Relaxed point defects in HgAu2Se2 (C2/m)

Each is one defect in a periodic cell, named by the atoms that it adds and removes. Nearby atoms may have rearranged, and its site needn't be the most stable one. Unless it was free, the lattice is the bulk crystal's, which may come from another functional.

Au in place of one Hg atom (Au21Hg9Se20, charge +1), relaxed in r2SCAN+rVV10:
50
Lattice="3.9017 -10.852 -0.3371 -5.2981 3.6173 9.6209 -11.7052 -3.6173 1.0112" pbc="T T T"
Hg 0.022 -7.318 0.05
Hg -3.785 -10.834 0.337
Se 1.65 -10.946 0.694
Se -2.348 -7.26 0.923
Se -6.214 -10.736 1.002
Se -6.385 -3.598 1.208
Se -10.221 -7.274 1.403
Au 1.709 -9.049 2.196
Au -6.477 -12.638 2.514
Au -2.307 -9.059 2.55
Au -2.282 -5.482 2.592
Au -2.225 -1.901 2.644
Au -6.118 -9.032 2.736
Au -6.194 -5.411 2.811
Au -10.471 -5.355 2.881
Au -6.284 -1.813 2.855
Au -10.12 -8.981 3.125
Se -2.274 -3.717 4.275
Se -6.01 -7.25 4.388
Hg -0.71 -7.268 4.547
Se -10.194 -3.553 4.491
Se -6.14 -0.023 4.503
Se -10.035 -10.788 4.748
Hg -4.601 -10.847 4.973
Hg -4.698 -3.629 4.991
Hg -8.375 -7.213 5.307
Se -3.069 -0.058 5.548
Hg -12.396 -3.577 5.737
Se -6.963 -10.824 5.784
Se -2.902 -7.294 5.81
Se -7.065 -3.593 5.899
Se -10.802 -7.132 6.018
Au -2.984 -1.865 7.171
Au -6.821 -9.033 7.43
Au -2.63 -5.49 7.416
Au -6.891 -5.432 7.479
Au -6.962 -1.814 7.555
Au -10.847 -8.947 7.65
Au -10.809 -5.363 7.696
Au -10.802 -1.785 7.74
Au -6.615 1.788 7.782
Au -14.811 -1.796 8.099
Se -2.878 -3.571 8.895
Se -6.709 -7.25 9.079
Se -6.878 -0.113 9.293
Se -10.754 -3.586 9.366
Se -14.736 0.099 9.601
Hg -9.312 -0.016 9.941
Hg -13.124 -3.527 10.237
Au -13.095 -10.847 10.293

Hg in place of one Au atom (Au39Hg21Se40, charge +1), relaxed in r2SCAN+rVV10:
100
Lattice="0 -14.4694 0 14.9087 0 3.2937 -9.1998 -7.2347 9.9579" pbc="T T T"
Se 1.559 -10.795 0.491
Se 1.525 -3.619 0.543
Au 5.45 -12.665 1.791
Au 5.49 -9.026 1.799
Au 5.502 -5.418 1.817
Au 5.474 -1.807 1.817
Au 1.614 -9.019 2.142
Hg 1.602 -12.659 2.155
Au 1.602 -5.424 2.154
Au 1.588 -1.83 2.165
Au -2.253 -12.655 2.517
Au -2.276 -9.042 2.49
Au -2.299 -5.432 2.489
Au -2.289 -1.823 2.509
Se 9.467 -14.472 3.074
Se 9.479 -7.227 3.083
Se 5.597 -10.848 3.386
Se 5.575 -3.61 3.429
Hg 11.003 -10.842 3.649
Hg 10.994 -3.622 3.637
Se 1.643 -14.524 3.817
Se 1.677 -7.23 3.764
Hg 7.107 -14.479 3.95
Hg 7.118 -7.229 3.963
Se -2.195 -10.835 4.116
Se -2.227 -3.633 4.112
Se 12.512 -14.472 4.215
Se 12.536 -7.239 4.171
Hg 3.217 -3.642 4.315
Hg 3.323 -10.769 4.473
Se 8.643 -10.847 4.526
Se 8.632 -3.623 4.517
Hg -0.696 -7.238 4.629
Hg -0.752 -14.472 4.682
Se 4.755 -7.238 4.849
Se 4.756 -14.455 4.864
Hg -4.572 -10.844 4.984
Se 0.893 -10.859 5.154
Se 0.842 -3.628 5.173
Se -3.114 -14.46 5.537
Se -3.06 -7.245 5.509
Au 8.69 -16.281 6.125
Au 8.7 -12.656 6.132
Au 8.711 -9.039 6.138
Au 8.693 -5.427 6.132
Au 4.815 -16.276 6.46
Au 4.843 -12.648 6.481
Au 4.835 -9.032 6.477
Au 4.824 -5.427 6.457
Au 0.898 -16.279 6.776
Au 0.918 -12.657 6.779
Au 0.873 -9.048 6.775
Au 0.883 -5.432 6.79
Au -2.999 -16.277 7.133
Au -2.999 -9.042 7.133
Au -2.966 -5.432 7.114
Au -3.031 -12.653 7.151
Au -6.912 -19.9 7.483
Au -6.895 -16.276 7.489
Au -6.882 -12.654 7.474
Au -6.875 -9.038 7.49
Se 8.755 -14.469 7.734
Se 8.771 -7.229 7.748
Se 4.884 -18.085 8.065
Se 4.89 -10.838 8.095
Hg 10.309 -3.629 8.267
Se 0.96 -14.465 8.387
Se 0.935 -7.248 8.391
Hg 6.398 -14.467 8.63
Hg 6.403 -7.236 8.616
Se -2.884 -18.094 8.728
Se -2.938 -10.84 8.755
Hg 2.513 -18.09 8.928
Hg 2.507 -10.849 8.942
Se -6.84 -14.457 9.091
Se -6.892 -7.226 9.11
Se 7.951 -18.09 9.171
Se 7.974 -10.837 9.167
Hg -1.398 -14.456 9.292
Hg -1.428 -7.239 9.282
Se 4.028 -14.469 9.494
Se 4.02 -7.248 9.462
Hg -5.246 -18.082 9.582
Hg -5.302 -10.845 9.635
Se 0.155 -18.085 9.823
Se 0.139 -10.856 9.81
Se -3.805 -7.25 10.147
Se -3.771 -14.452 10.153
Au 4.068 -19.907 11.076
Au 4.095 -16.279 11.1
Au 4.089 -12.658 11.101
Au 4.076 -9.053 11.08
Au 0.211 -19.898 11.425
Au 0.221 -16.273 11.433
Au 0.216 -12.657 11.428
Au 0.198 -9.045 11.42
Se 4.154 -18.101 12.694
Se 4.157 -10.846 12.709
Hg 5.588 -7.317 13.088
Hg 5.695 -14.443 13.244

Au in place of one Hg atom (Au41Hg19Se40, charge -1), relaxed in r2SCAN+rVV10:
100
Lattice="0 -14.4694 0 14.9087 0 3.2937 -9.1998 -7.2347 9.9579" pbc="T T T"
Hg 0.002 -7.233 -0.001
Se 1.535 -10.854 0.539
Se 1.531 -3.611 0.534
Au 5.517 -12.665 1.796
Au 5.5 -9.051 1.815
Au 5.498 -5.416 1.814
Au 5.513 -1.801 1.797
Au 1.568 -12.692 2.122
Au 1.626 -9.035 2.138
Au 1.613 -5.423 2.136
Au 1.565 -1.769 2.117
Au -2.27 -12.666 2.471
Au -2.294 -5.419 2.49
Au -2.26 -1.806 2.471
Se 9.48 -14.467 3.115
Se 9.473 -7.233 3.078
Se 5.557 -10.863 3.421
Se 5.557 -3.601 3.42
Hg 11.018 -10.87 3.643
Hg 11.018 -3.6 3.643
Se 1.656 -14.465 3.774
Se 1.682 -7.227 3.756
Hg 7.099 -14.467 3.949
Hg 7.109 -7.235 3.957
Se 12.633 -14.472 4.15
Se -2.237 -10.857 4.097
Se -2.231 -3.609 4.1
Se 12.548 -7.234 4.177
Hg 3.171 -10.885 4.252
Hg 3.171 -3.58 4.251
Se 8.641 -10.851 4.5
Se 8.642 -3.617 4.502
Hg -0.72 -14.466 4.605
Hg -0.682 -7.236 4.634
Se 4.732 -14.469 4.829
Se 4.747 -7.236 4.838
Hg -4.598 -10.85 4.978
Hg -4.596 -3.617 4.978
Se 0.828 -10.85 5.194
Se 0.83 -3.622 5.195
Se -3.073 -14.47 5.529
Se -3.041 -7.237 5.524
Au 12.604 -9.045 5.785
Au 8.685 -16.278 6.118
Au 8.683 -12.653 6.12
Au 8.708 -9.038 6.108
Au 8.701 -5.428 6.109
Au 4.8 -16.274 6.444
Au 4.806 -12.659 6.443
Au 4.812 -9.045 6.447
Au 4.812 -5.422 6.446
Au 0.898 -16.28 6.804
Au 0.898 -12.658 6.802
Au 0.907 -9.044 6.806
Au 0.909 -5.427 6.805
Au -2.993 -16.274 7.142
Au -2.997 -12.663 7.142
Au -2.975 -9.048 7.132
Au -2.974 -5.424 7.134
Au -6.897 -16.28 7.464
Au -6.893 -12.656 7.465
Se 8.751 -14.464 7.727
Se 8.784 -7.232 7.722
Se 4.88 -18.079 8.054
Se 4.883 -10.853 8.055
Se 0.962 -14.467 8.412
Se 0.98 -7.234 8.418
Hg 6.391 -14.463 8.617
Hg 6.432 -7.238 8.646
Se -2.931 -18.084 8.75
Se -2.933 -10.85 8.75
Hg 2.538 -18.12 8.996
Hg 2.54 -10.82 8.995
Se 7.949 -18.092 9.15
Se -6.835 -14.467 9.073
Se -6.913 -7.23 9.099
Se 7.949 -10.845 9.153
Hg -1.399 -14.467 9.292
Hg -1.387 -7.236 9.3
Se 4.026 -14.474 9.494
Se 4.058 -7.238 9.478
Hg -5.307 -18.105 9.609
Hg -5.309 -10.829 9.608
Se 0.152 -18.101 9.829
Se 0.154 -10.839 9.828
Au -9.194 -7.233 9.957
Se -3.767 -7.235 10.136
Se -3.763 -14.47 10.17
Au 7.983 -19.897 10.776
Au 7.984 -9.036 10.779
Au 4.147 -19.932 11.134
Au 4.095 -16.277 11.115
Au 4.085 -12.667 11.113
Au 4.153 -9.013 11.127
Au 0.207 -16.287 11.436
Au 0.211 -12.652 11.434
Au 0.197 -19.901 11.454
Au 0.195 -9.037 11.454
Se 4.179 -18.09 12.717
Se 4.177 -10.85 12.712
